Relaxed structures: C2/m NbAs2(20-1) on P4/nmm LiOH(001)

2 cells of NbAs2(20-1) on 4 of LiOH(001), with [010] along [100]; the film is strained by +2.9% and +2.2% in the plane and −1.0% along its normal. The learned potential PET-MAD placed the film on the substrate, for up to three pairs of terminations. DFT then relaxed up to 6 Å on each side of the interface, with the rest of the substrate held and the rest of the film rigid, and the same atoms of each slab alone.

The interface (24 As, 40 H, 40 Li, 12 Nb and 40 O atoms), relaxed in r2SCAN+rVV10:
156
Lattice="3.5046 0 0 0 14.0183 0 0 0 48" pbc="T T F"
H 3.504 1.744 7.406
H 3.504 5.248 7.406
H 3.504 8.753 7.406
H 3.504 12.257 7.406
O 0.003 1.748 8.362
O 0.003 5.253 8.362
O 0.003 8.757 8.362
O 0.003 12.262 8.362
Li 1.754 1.75 9.201
Li 0.002 3.501 9.203
Li 1.754 5.254 9.201
Li 0.002 7.006 9.203
Li 1.754 8.759 9.201
Li 0.002 10.51 9.203
Li 1.754 12.263 9.201
Li 0.002 14.015 9.203
O 1.756 3.502 10.045
O 1.756 7.006 10.045
O 1.756 10.511 10.045
O 1.756 14.016 10.045
H 1.742 3.493 11.005
H 1.742 6.997 11.005
H 1.742 10.502 11.005
H 1.742 14.007 11.005
H 3.496 1.746 11.482
H 3.496 5.251 11.482
H 3.496 8.755 11.482
H 3.496 12.26 11.482
O 0 1.752 12.441
O 0 5.257 12.441
O 0 8.761 12.441
O 0 12.266 12.441
Li 0 0 13.284
Li 1.752 1.752 13.284
Li 0 3.505 13.284
Li 1.752 5.257 13.284
Li 0 7.009 13.284
Li 1.752 8.761 13.284
Li 0 10.514 13.284
Li 1.752 12.266 13.284
O 1.752 0 14.126
O 1.752 3.505 14.126
O 1.752 7.009 14.126
O 1.752 10.514 14.126
H 1.752 0 15.09
H 1.752 3.505 15.09
H 1.752 7.009 15.09
H 1.752 10.514 15.09
H 0 1.752 15.564
H 0 5.257 15.564
H 0 8.761 15.564
H 0 12.266 15.564
O 0 1.752 16.528
O 0 5.257 16.528
O 0 8.761 16.528
O 0 12.266 16.528
Li 0 0 17.37
Li 1.752 1.752 17.37
Li 0 3.505 17.37
Li 1.752 5.257 17.37
Li 0 7.009 17.37
Li 1.752 8.761 17.37
Li 0 10.514 17.37
Li 1.752 12.266 17.37
O 1.752 0 18.212
O 1.752 3.505 18.212
O 1.752 7.009 18.212
O 1.752 10.514 18.212
H 1.752 0 19.176
H 1.752 3.505 19.176
H 1.752 7.009 19.176
H 1.752 10.514 19.176
H 0 1.752 19.651
H 0 5.257 19.651
H 0 8.761 19.651
H 0 12.266 19.651
O 0 1.752 20.614
O 0 5.257 20.614
O 0 8.761 20.614
O 0 12.266 20.614
Li 0 0 21.457
Li 1.752 1.752 21.457
Li 0 3.505 21.457
Li 1.752 5.257 21.457
Li 0 7.009 21.457
Li 1.752 8.761 21.457
Li 0 10.514 21.457
Li 1.752 12.266 21.457
O 1.752 0 22.299
O 1.752 3.505 22.299
O 1.752 7.009 22.299
O 1.752 10.514 22.299
H 1.748 0.087 23.255
H 1.748 3.462 23.258
H 1.744 6.894 23.252
H 1.756 10.576 23.258
H 0.009 1.642 23.48
H 0.009 5.345 23.563
H 0.02 9.219 23.873
H 0.014 11.679 24.337
O 0.016 1.673 24.439
O 0.017 5.353 24.523
O 0.019 8.966 24.802
Li 0.015 3.487 25.247
Li 1.768 1.733 25.259
Li 1.772 8.742 25.34
O 0.017 11.95 25.259
Li 1.769 5.278 25.354
Li 0.017 7.054 25.429
Li 0.015 13.985 25.47
O 1.767 3.482 26.01
Li 1.769 12.268 26.008
O 1.767 0.089 26.198
O 1.769 7.108 26.209
Li 0.02 10.344 26.309
H 1.77 3.47 26.972
H 1.765 0.321 27.136
H 1.771 6.779 27.12
H 1.774 9.035 27.294
O 1.775 10.008 27.26
As 1.782 5.156 28.928
As 0.028 12.275 28.859
As 1.782 1.366 29.181
As 0.026 8.226 29.233
Nb 1.78 10.28 29.549
Nb 0.029 3.272 29.817
Nb 1.781 13.091 30.749
Nb 0.029 6.057 30.814
As 1.78 8.141 31.243
As 0.029 1.08 31.328
As 0.028 11.143 31.516
As 1.781 4.114 31.649
As 0.029 5.821 33.506
As 1.781 12.801 33.472
As 0.033 1.838 33.722
As 1.786 8.847 33.722
Nb 1.78 3.823 34.304
Nb 0.028 10.832 34.304
Nb 1.783 6.71 35.378
Nb 0.03 13.719 35.378
As 1.78 1.688 35.962
As 0.028 8.697 35.962
As 0.028 4.7 36.194
As 1.78 11.709 36.194
As 1.778 6.462 38.066
As 0.025 13.471 38.066
As 1.781 2.446 38.334
As 0.028 9.455 38.334
Nb 0.026 4.438 38.895
Nb 1.778 11.447 38.895
Nb 1.774 0.309 39.93
Nb 0.022 7.318 39.93
As 0.024 2.228 40.486
As 1.776 9.238 40.486
As 1.776 5.434 40.722
As 0.024 12.443 40.722

The strained slab of C2/m NbAs2(20-1) alone (24 As and 12 Nb atoms), relaxed in r2SCAN+rVV10:
36
Lattice="3.5046 0 0 0 14.0183 0 0 0 25.6" pbc="T T F"
As 1.785 5.164 6.856
As 0.033 12.173 6.856
As 1.785 1.338 7.113
As 0.033 8.347 7.113
Nb 0.032 3.287 7.715
Nb 1.785 10.296 7.715
Nb 0.033 6.103 8.728
Nb 1.785 13.112 8.728
As 0.033 1.114 9.246
As 1.785 8.123 9.246
As 1.785 4.157 9.561
As 0.032 11.166 9.561
As 0.032 5.838 11.447
As 1.784 12.847 11.447
As 0.036 1.866 11.681
As 1.788 8.876 11.681
Nb 1.783 3.851 12.262
Nb 0.031 10.86 12.262
Nb 1.786 6.739 13.336
Nb 0.033 13.748 13.336
As 1.783 1.716 13.92
As 0.031 8.725 13.92
As 0.03 4.729 14.153
As 1.783 11.738 14.153
As 1.78 6.49 16.024
As 0.028 13.5 16.024
As 1.783 2.474 16.292
As 0.031 9.484 16.292
Nb 0.029 4.467 16.853
Nb 1.781 11.476 16.853
Nb 1.777 0.338 17.888
Nb 0.025 7.347 17.888
As 0.027 2.257 18.445
As 1.779 9.266 18.445
As 1.779 5.463 18.68
As 0.027 12.472 18.68
